Relaxed structures from a DFT study of Si on In's site next to interstitial O in In2O3 (Ia-3); on the In site with 6 O at a mean 2.19 Å

They can include metastable forms, forms that only their symmetry keeps from distorting, and reference structures, such as a clean host or a free molecule. Many lattices were held, and may come from another functional. Learned potentials proposed many of the starting structures, and made any amorphous part.

A supercell with the defect (63 In, 97 O and 1 Si atoms, net moment 1 μB), relaxed in HSE06:
161
Lattice="0 -10.157 -10.157 0 -10.157 10.157 -10.157 0 10.157" pbc="T T T"
In -2.197 -10.134 -7.642
In -0.015 -7.599 -7.28
O -0.962 -11.488 -6.504
O -1.427 -8.791 -6.066
In -2.588 -12.353 -5.05
In -0.011 -10.176 -5.095
O -0.898 -13.566 -4.826
O -3.659 -8.807 -4.101
O -4.155 -11.551 -3.728
O -1.379 -11.135 -3.664
O -0.971 -6.491 -3.723
O -2.222 -14.034 -3.275
In -0.082 -12.767 -2.892
In -2.894 -10.167 -2.539
In -2.198 -5.076 -2.53
In -0.028 -17.714 -2.309
In -5.072 -12.697 -2.195
In -0.006 -7.625 -2.196
O -1.809 -16.291 -1.361
O -3.729 -14.457 -1.369
O -6.428 -11.123 -1.422
O -1.361 -9.192 -1.426
O -4.118 -8.753 -1.334
O -0.972 -3.657 -1.348
O -0.797 -13.576 -1.106
O -3.673 -11.571 -0.972
O -1.432 -6.422 -0.961
In -0.007 -20.258 -0.017
In -2.497 -13.046 0.022
In -7.622 -12.33 -0.013
In -5.084 -10.165 0.011
In -0.011 -10.185 -0.028
In -2.543 -7.964 0.009
In -5.089 -5.075 0.016
In -2.53 -2.872 -0.002
In -5.117 -15.253 0.068
O -1.413 -1.301 0.917
O -3.638 -16.585 0.989
O -1.433 -11.486 1.011
O -6.509 -8.809 0.972
O -3.668 -6.421 1.004
O -1.004 -18.81 1.287
O -4.092 -13.814 1.338
O -6.047 -11.58 1.345
O -0.967 -8.744 1.317
O -8.811 -11.098 1.394
O -3.742 -9.185 1.427
O -6.432 -6.058 1.436
O -1.332 -4.074 1.418
O -4.099 -3.659 1.352
O -1.329 -14.293 1.463
In -5.075 -7.611 2.215
In -7.278 -10.153 2.538
In -2.193 -10.16 2.541
In -2.875 -15.232 2.567
In -2.853 -5.066 2.551
In -5.071 -12.693 2.889
In -5.082 -2.545 2.885
O -6.379 -14.269 3.648
O -8.817 -9.166 3.639
O -1.313 -6.095 3.573
O -4.106 -16.66 3.741
O -1.34 -16.196 3.685
O -9.083 -13.815 3.659
O -3.733 -11.124 3.661
O -6.046 -8.724 3.736
O -6.416 -4.117 3.677
O -3.737 -0.976 3.656
O -0.965 -11.598 3.756
O -4.077 -6.5 3.82
O -3.643 -13.888 4.119
O -6.5 -11.493 4.106
O -1.409 -8.85 4.084
O -8.729 -6.414 4.107
O -3.668 -3.747 4.118
In -2.537 -17.43 5.09
In -5.076 -15.233 5.087
In -7.626 -13.043 5.078
In -2.533 -12.345 5.087
In -5.079 -10.154 5.072
In -7.626 -7.962 5.073
In -2.482 -7.298 5.065
In -10.153 -5.072 5.091
In -5.058 -5.069 5.098
In -7.612 -2.889 5.084
O -8.759 -11.519 6.034
O -3.67 -8.774 6.047
O -6.5 -16.584 6.055
O -1.413 -13.88 6.062
O -6.449 -6.43 6.054
O -0.91 -6.572 6.254
O -6.044 -13.809 6.42
O -4.101 -11.559 6.42
O -9.198 -8.737 6.403
O -6.021 -3.678 6.441
O -6.416 -19.344 6.501
O -3.74 -16.204 6.514
O -8.798 -14.313 6.514
O -1.337 -11.101 6.523
O -6.439 -9.198 6.489
O -8.793 -4.108 6.51
O -3.685 -6.05 6.754
In -5.085 -17.777 7.282
In -5.119 -7.66 7.3
In -7.277 -15.239 7.623
In -7.983 -10.182 7.591
In -2.884 -10.136 7.611
In -7.264 -5.086 7.632
Si -2.702 -5.149 7.764
In -5.076 -12.695 7.957
O -8.908 -16.213 8.735
O -3.742 -14.267 8.748
O -6.409 -11.131 8.722
O -1.361 -9.029 8.706
O -8.818 -6.049 8.72
O -6.09 -16.661 8.824
O -9.162 -11.55 8.774
O -4.133 -8.758 8.815
O -6.066 -6.513 8.835
O -9.202 -1.389 8.805
O -8.762 -18.94 9.155
O -6.509 -13.902 9.187
O -3.642 -11.494 9.172
O -8.748 -8.814 9.171
O -6.458 -3.727 9.193
In -10.134 -15.137 10.127
In -7.633 -12.343 10.131
In -2.59 -7.908 10.102
In -10.155 -5.07 10.147
In -7.652 -17.435 10.168
In -5.083 -10.182 10.161
In -7.634 -7.3 10.152
O -6.502 -8.826 11.128
O -8.725 -3.724 11.076
O -8.69 -13.878 11.165
O -9.231 -16.62 11.472
O -6.054 -11.594 11.494
O -9.173 -6.492 11.472
O -8.822 -11.128 11.566
O -3.741 -9.188 11.56
O -6.413 -6.082 11.595
In -10.141 -2.514 12.349
In -10.148 -12.695 12.362
In -5.067 -7.642 12.365
In -7.963 -15.228 12.706
In -7.275 -10.175 12.684
In -7.93 -5.059 12.658
In -10.134 -7.646 12.994
O -8.805 -9.204 13.799
O -9.183 -13.812 13.909
O -6.042 -8.753 13.888
O -8.663 -6.457 14.194
O -6.504 -11.508 14.263
In -10.142 -10.168 15.225
In -5.08 -10.154 15.231
In -7.598 -7.979 15.223
In -10.055 -5.192 15.187
O -8.73 -11.509 16.208
O -9.163 -8.749 16.555
In -10.153 -12.69 17.435
In -7.965 -10.145 17.771
